Relaxed structures: Cmc21 MoP2(010) on Pm-3m YAg(100)

5 cells of MoP2(010) on 6 of YAg(100), with [201] along [012]; the film is strained by +2.3% and −2.9% in the plane and +0.4% along its normal. The learned potential PET-MAD placed the film on the substrate, for up to three pairs of terminations. DFT then relaxed up to 6 Å on each side of the interface, with the rest of the substrate held and the rest of the film rigid, and the same atoms of each slab alone.

The interface (24 Ag, 30 Mo, 60 P and 24 Y atoms), relaxed in r2SCAN+rVV10:
138
Lattice="3.61 7.22 0 -7.22 7.22 0 0 0 43.2" pbc="T T F"
Ag -1.803 1.807 6.574
Ag -5.413 5.417 6.574
Ag -1.803 5.417 6.574
Ag 1.807 5.417 6.574
Ag -5.413 9.027 6.574
Ag -1.803 9.027 6.574
Y 0 3.607 8.285
Y -3.61 7.218 8.285
Y 0 7.217 8.285
Y 3.61 7.217 8.285
Y -3.61 10.828 8.285
Y 0 10.827 8.285
Ag -1.802 1.808 10.109
Ag -5.412 5.418 10.109
Ag -1.802 5.418 10.109
Ag 1.808 5.418 10.109
Ag -5.412 9.028 10.109
Ag -1.802 9.028 10.109
Y 0 0 11.893
Y -3.61 3.61 11.893
Y 0 3.61 11.893
Y -3.61 7.22 11.893
Y 0 7.22 11.893
Y -3.61 10.83 11.893
Ag -1.805 1.805 13.697
Ag -5.415 5.415 13.697
Ag -1.805 5.415 13.697
Ag 1.805 5.415 13.697
Ag -5.415 9.025 13.697
Ag -1.805 9.025 13.697
Y -0.012 7.243 15.419
Y -3.579 3.584 15.516
Y 3.576 7.206 15.511
Y -3.557 10.807 15.452
Y 0.08 3.669 15.567
Y -3.675 7.188 15.558
Ag -1.807 5.458 17.205
Ag -1.922 8.852 17.217
Ag -5.487 5.529 17.319
Ag 1.907 5.47 17.259
Ag -1.454 1.913 17.365
Ag -5.619 8.862 17.387
Y 0.2 7.365 18.811
Y -3.754 10.71 18.894
Y -0.214 10.774 18.988
Y -0.047 3.908 19.423
Y -3.478 7.105 19.406
Y -3.472 14.234 19.604
P -1.688 1.806 20.114
P -5.214 9.051 20.62
P -2.733 4.843 20.977
P -2.108 10.506 20.975
P -0.078 6.115 21.08
Mo -0.024 2.207 22.128
Mo -4.199 11.081 22.133
Mo -4.941 5.274 22.173
P -4.351 7.664 22.224
Mo 0.808 8.135 22.173
P 0.696 4.542 22.333
Mo -2.106 6.715 22.306
P -3.667 13.531 22.256
P -2.177 3.302 22.42
P -1.414 9.036 22.351
P 2.466 8.328 23.943
P -5.413 9.804 23.891
P -2.551 11.273 23.934
P -3.299 5.454 24.002
P -0.367 6.874 24.017
Mo -6.039 7.419 24.14
Mo -3.165 8.874 24.148
Mo -1.003 4.493 24.216
Mo 1.891 5.953 24.156
Mo -0.279 10.309 24.203
P -1.808 2.499 25.435
P 1.101 3.941 25.407
P -3.988 6.878 25.425
P -1.094 8.301 25.433
P -3.252 12.643 25.416
P -1.437 5.376 26.485
P 1.451 6.82 26.485
P -6.491 8.264 26.485
P -3.603 9.708 26.485
P -0.715 11.152 26.485
Mo -1.359 1.632 27.708
Mo 1.529 3.076 27.708
Mo -3.525 5.964 27.708
Mo -0.637 7.408 27.708
Mo -2.803 11.74 27.708
P -0.742 4.012 27.983
P 2.146 5.456 27.983
P -5.796 6.9 27.983
P -2.908 8.344 27.983
P -0.02 9.788 27.983
P 0.341 1.848 29.521
P -4.713 4.736 29.521
P -1.825 6.18 29.521
P 1.063 7.624 29.521
P -3.991 10.512 29.521
Mo -2.444 3.799 29.795
Mo 0.444 5.243 29.795
Mo 3.332 6.687 29.795
Mo -4.61 8.131 29.795
Mo -1.722 9.575 29.795
P -0.354 3.212 31.018
P -5.408 6.1 31.018
P -2.52 7.544 31.018
P 0.368 8.988 31.018
P -4.686 11.876 31.018
P -2.888 4.672 32.083
P 0 6.116 32.083
P 2.888 7.56 32.083
P -5.054 9.004 32.083
P -2.166 10.448 32.083
Mo 0.085 2.342 33.312
Mo -4.969 5.23 33.312
Mo -2.081 6.674 33.312
Mo 0.807 8.118 33.312
Mo -4.247 11.006 33.312
P -2.189 3.278 33.544
P 0.699 4.722 33.544
P -4.355 7.61 33.544
P -1.467 9.054 33.544
P -3.633 13.386 33.544
P -1.111 1.124 35.222
P -3.277 5.456 35.222
P -0.389 6.9 35.222
P -5.443 9.788 35.222
P -2.555 11.232 35.222
Mo -0.989 4.491 35.267
Mo 1.899 5.935 35.267
Mo -6.043 7.379 35.267
Mo -3.155 8.823 35.267
Mo -0.267 10.267 35.267
P -1.848 2.595 36.653
P 1.04 4.039 36.653
P -4.014 6.927 36.653
P -1.126 8.371 36.653
P -3.292 12.703 36.653

The strained slab of Cmc21 MoP2(010) alone (30 Mo and 60 P atoms), relaxed in r2SCAN+rVV10:
90
Lattice="3.61 7.22 0 -7.22 7.22 0 0 0 30.24" pbc="T T F"
P -2.897 4.727 7.213
P -0.009 6.171 7.213
P 2.879 7.615 7.213
P -5.063 9.059 7.213
P -2.175 10.503 7.213
Mo 0.119 2.315 8.544
Mo -4.935 5.203 8.544
Mo -2.047 6.647 8.544
Mo 0.841 8.091 8.544
Mo -4.213 10.979 8.544
P -2.174 3.301 8.694
P 0.714 4.745 8.694
P -4.34 7.633 8.694
P -1.452 9.077 8.694
P -3.618 13.409 8.694
P -1.093 1.139 10.33
P -3.259 5.471 10.33
P -0.371 6.914 10.33
P -5.425 9.802 10.33
P -2.537 11.246 10.33
Mo -0.987 4.525 10.535
Mo 1.901 5.969 10.535
Mo -6.041 7.413 10.535
Mo -3.153 8.857 10.535
Mo -0.265 10.301 10.535
P -1.79 2.521 11.792
P 1.099 3.965 11.792
P -3.956 6.853 11.792
P -1.067 8.297 11.792
P -3.234 12.629 11.792
P -1.419 5.378 12.852
P 1.469 6.822 12.852
P -6.473 8.266 12.852
P -3.585 9.71 12.852
P -0.697 11.154 12.852
Mo -1.341 1.634 14.075
Mo -3.507 5.966 14.075
Mo -0.619 7.41 14.075
Mo -5.673 10.298 14.075
Mo -2.785 11.742 14.075
P -0.724 4.014 14.349
P 2.164 5.458 14.349
P -5.778 6.902 14.349
P -2.89 8.346 14.349
P -0.002 9.79 14.349
P 0.359 1.85 15.888
P -4.695 4.738 15.888
P -1.807 6.182 15.888
P 1.081 7.626 15.888
P -3.973 10.514 15.888
Mo -2.427 3.801 16.161
Mo 0.462 5.245 16.161
Mo -4.593 8.133 16.161
Mo -1.704 9.577 16.161
Mo -3.871 13.909 16.161
P -0.336 3.215 17.385
P -5.39 6.103 17.385
P -2.502 7.547 17.385
P 0.386 8.991 17.385
P -4.668 11.879 17.385
P -2.87 4.674 18.449
P 0.018 6.118 18.449
P 2.906 7.562 18.449
P -5.036 9.006 18.449
P -2.148 10.45 18.449
Mo 0.103 2.344 19.679
Mo -4.951 5.232 19.679
Mo -2.063 6.676 19.679
Mo 0.825 8.12 19.679
Mo -4.229 11.008 19.679
P -2.171 3.28 19.911
P 0.717 4.724 19.911
P -4.337 7.612 19.911
P -1.449 9.056 19.911
P -3.615 13.388 19.911
P -1.093 1.127 21.588
Mo -0.971 4.493 21.633
P -3.259 5.459 21.588
Mo 1.917 5.937 21.633
P -0.371 6.903 21.588
Mo -6.025 7.381 21.633
Mo -3.137 8.825 21.633
P -5.425 9.791 21.588
Mo -0.249 10.269 21.633
P -2.537 11.235 21.588
P -1.83 2.597 23.02
P 1.058 4.041 23.02
P -3.996 6.929 23.02
P -1.108 8.373 23.02
P -3.274 12.705 23.02
